Relaxed surfaces of AlCr4B5 (Cmcm)

Miller indices refer to the conventional cell with roughly a = 3.0 Å, b = 40.0 Å, c = 2.9 Å. A slab's termination, or an adsorbate's site, needn't be the most stable one. Unless it was free, the lattice is the bulk crystal's, which may come from another functional.

A (010) slab with Al4B4Cr4 beyond the crystal's formula (Al8B24Cr20), relaxed in r2SCAN:
52
Lattice="2.966 0 0 0 5.8419 0 0 0 39.6941" pbc="T T F"
Al 0 0.733 7.15
Al 0 3.654 7.15
Cr 1.483 2.193 8.72
Cr 1.483 5.114 8.72
B 0 0.733 9.385
B 0 3.654 9.385
B 0 2.196 10.343
B 0 5.116 10.343
Cr 1.483 0.74 10.984
Cr 1.483 3.661 10.984
Al 0 2.193 12.59
Al 0 5.114 12.59
Cr 1.483 0.73 14.229
Cr 1.483 3.651 14.229
B 0 2.201 14.829
B 0 5.122 14.829
B 0 0.743 15.759
B 0 3.664 15.759
Cr 1.483 2.209 16.631
Cr 1.483 5.13 16.631
B 0 0.746 17.473
B 0 3.667 17.473
B 0 2.213 18.429
B 0 5.134 18.429
Cr 1.483 0.759 19.022
Cr 1.483 3.68 19.022
Cr 0 2.239 20.672
Cr 0 5.16 20.672
B 1.483 0.785 21.265
B 1.483 3.706 21.265
B 1.483 2.252 22.221
B 1.483 5.173 22.221
Cr 0 0.789 23.063
Cr 0 3.71 23.063
B 1.483 2.255 23.935
B 1.483 5.176 23.935
B 1.483 0.797 24.865
B 1.483 3.718 24.865
Cr 0 2.269 25.465
Cr 0 5.19 25.465
Al 1.483 0.806 27.105
Al 1.483 3.727 27.105
Cr 0 2.258 28.71
Cr 0 5.179 28.71
B 1.483 0.803 29.351
B 1.483 3.724 29.351
B 1.483 2.266 30.309
B 1.483 5.187 30.309
Cr 0 0.806 30.974
Cr 0 3.727 30.974
Al 1.483 2.266 32.544
Al 1.483 5.187 32.544

A (010) slab with AlB beyond the crystal's formula (Al8B36Cr28), relaxed in r2SCAN:
72
Lattice="2.966 0 0 0 5.8419 0 0 0 48.7769" pbc="T T F"
Al 0 2.046 7.137
Al 0 4.967 7.137
Cr 1.483 0.585 8.764
Cr 1.483 3.506 8.764
B 0 2.049 9.392
B 0 4.97 9.392
B 0 0.589 10.314
B 0 3.51 10.314
Cr 1.483 2.043 11.186
Cr 1.483 4.964 11.186
B 0 0.594 12.031
B 0 3.515 12.031
B 0 2.06 12.989
B 0 4.981 12.989
Cr 1.483 0.603 13.578
Cr 1.483 3.524 13.578
Cr 0 2.085 15.231
Cr 0 5.006 15.231
B 1.483 0.63 15.822
B 1.483 3.551 15.822
B 1.483 2.098 16.779
B 1.483 5.019 16.779
Cr 0 0.635 17.621
Cr 0 3.556 17.621
B 1.483 2.102 18.492
B 1.483 5.023 18.492
B 1.483 0.644 19.425
B 1.483 3.565 19.425
Cr 0 2.117 20.019
Cr 0 5.037 20.019
Al 1.483 0.652 21.667
Al 1.483 3.573 21.667
Cr 0 2.105 23.265
Cr 0 5.026 23.265
B 1.483 0.652 23.906
B 1.483 3.573 23.906
B 1.483 2.114 24.871
B 1.483 5.035 24.871
Cr 0 0.661 25.511
Cr 0 3.582 25.511
Al 1.483 2.113 27.11
Al 1.483 5.034 27.11
Cr 0 0.649 28.758
Cr 0 3.57 28.758
B 1.483 2.122 29.352
B 1.483 5.043 29.352
B 1.483 0.664 30.285
B 1.483 3.585 30.285
Cr 0 2.13 31.155
Cr 0 5.051 31.155
B 1.483 0.668 31.998
B 1.483 3.589 31.998
B 1.483 2.135 32.955
B 1.483 5.056 32.955
Cr 0 0.681 33.545
Cr 0 3.602 33.545
Cr 1.483 2.163 35.199
Cr 1.483 5.084 35.199
B 0 0.706 35.787
B 0 3.627 35.787
B 0 2.171 36.746
B 0 5.092 36.746
Cr 1.483 0.722 37.591
Cr 1.483 3.643 37.591
B 0 2.176 38.463
B 0 5.097 38.463
B 0 0.717 39.385
B 0 3.638 39.385
Cr 1.483 2.18 40.013
Cr 1.483 5.101 40.013
Al 0 0.72 41.64
Al 0 3.641 41.64

A (010) slab with Al3B7Cr2 beyond the crystal's formula (Al16B72Cr54), relaxed in r2SCAN:
142
Lattice="5.932 0 0 2.966 5.8419 0 0 0 48.7769" pbc="T T F"
Al 3.069 0.945 7.235
Al 5.829 0.945 7.235
Al 3.07 3.717 7.244
Al 5.828 3.717 7.244
Cr 7.415 5.2 8.728
Cr 4.449 5.302 8.73
Cr 1.483 2.336 8.795
B 2.998 0.867 9.437
B 5.9 0.867 9.437
B 2.988 3.796 9.444
B 5.91 3.796 9.444
B 3.02 2.328 10.302
B 5.878 2.328 10.302
B 2.962 5.249 10.317
B 5.936 5.249 10.317
Cr 1.483 0.871 11.201
Cr 4.449 0.882 11.184
Cr 4.449 3.803 11.185
Cr 7.415 3.805 11.219
B 2.97 2.328 12.022
B 5.928 2.328 12.022
B 2.966 5.25 12.032
B 5.932 5.25 12.032
B 2.961 0.865 12.985
B 5.937 0.865 12.985
B 2.965 3.781 12.988
B 5.933 3.781 12.988
Cr 1.483 2.32 13.575
Cr 4.449 2.32 13.577
Cr 4.449 5.232 13.578
Cr 7.415 5.246 13.573
Cr 2.966 0.834 15.229
Cr 5.932 0.834 15.229
Cr 2.966 3.758 15.231
Cr 5.932 3.758 15.231
B 1.483 2.291 15.821
B 4.449 2.292 15.818
B 4.449 5.211 15.825
B 7.415 5.212 15.823
B 1.483 0.823 16.778
B 4.449 0.823 16.778
B 4.449 3.743 16.778
B 7.415 3.744 16.778
Cr 2.967 2.285 17.619
Cr 5.931 2.285 17.619
Cr 2.966 5.206 17.618
Cr 5.932 5.206 17.618
B 1.483 0.818 18.492
B 4.449 0.818 18.491
B 4.449 3.739 18.491
B 7.415 3.739 18.491
B 1.483 2.276 19.425
B 4.449 2.276 19.425
B 4.449 5.197 19.424
B 7.415 5.197 19.424
Cr 2.966 0.804 20.019
Cr 5.932 0.804 20.019
Cr 2.966 3.725 20.018
Cr 5.932 3.725 20.018
Al 1.483 2.268 21.667
Al 4.449 2.268 21.667
Al 4.449 5.19 21.667
Al 7.415 5.19 21.667
Cr 2.966 0.817 23.266
Cr 5.932 0.817 23.266
Cr 2.966 3.738 23.265
Cr 5.932 3.738 23.265
B 1.483 2.27 23.906
B 4.449 2.27 23.906
B 4.449 5.191 23.906
B 7.415 5.191 23.906
B 1.483 0.808 24.871
B 4.449 0.808 24.871
B 4.449 3.729 24.871
B 7.415 3.729 24.871
Cr 2.966 2.261 25.511
Cr 5.932 2.261 25.511
Cr 2.966 5.182 25.511
Cr 5.932 5.182 25.511
Al 1.483 0.809 27.11
Al 4.449 0.809 27.11
Al 4.449 3.73 27.11
Al 7.415 3.73 27.11
Cr 2.966 2.273 28.759
Cr 5.932 2.273 28.759
Cr 2.966 5.194 28.758
Cr 5.932 5.194 28.758
B 1.483 0.801 29.352
B 4.449 0.801 29.352
B 4.449 3.722 29.351
B 7.415 3.722 29.352
B 1.483 2.259 30.285
B 4.449 2.26 30.285
B 4.449 5.18 30.285
B 7.415 5.18 30.285
Cr 2.966 0.793 31.158
Cr 5.932 0.793 31.158
Cr 2.967 3.714 31.158
Cr 5.931 3.714 31.158
B 1.483 2.255 31.999
B 4.449 2.256 31.999
B 4.449 5.175 31.999
B 7.415 5.175 31.998
B 1.483 0.787 32.953
B 4.449 0.788 32.952
B 4.449 3.707 32.958
B 7.415 3.707 32.956
Cr 2.966 2.24 33.546
Cr 5.932 2.24 33.546
Cr 2.966 5.164 33.548
Cr 5.932 5.164 33.548
Cr 1.483 0.753 35.204
Cr 4.449 0.766 35.198
Cr 4.449 3.679 35.2
Cr 7.415 3.679 35.201
B 2.965 2.217 35.788
B 5.933 2.217 35.788
B 2.961 5.133 35.791
B 5.937 5.133 35.791
B 2.966 0.748 36.745
B 5.932 0.748 36.745
B 2.97 3.67 36.754
B 5.928 3.67 36.754
Cr 1.483 2.194 37.558
Cr 4.449 2.196 37.591
Cr 4.449 5.117 37.593
Cr 7.415 5.127 37.576
B 2.962 0.749 38.46
B 5.936 0.749 38.46
B 3.02 3.671 38.475
B 5.878 3.671 38.475
B 2.988 2.202 39.332
B 5.91 2.202 39.332
B 2.998 5.131 39.34
B 5.9 5.131 39.34
Cr 4.449 0.697 40.046
Cr 1.483 0.798 40.049
Cr 7.415 3.662 39.982
Al 3.07 2.281 41.533
Al 5.828 2.281 41.533
Al 3.069 5.053 41.542
Al 5.829 5.053 41.542
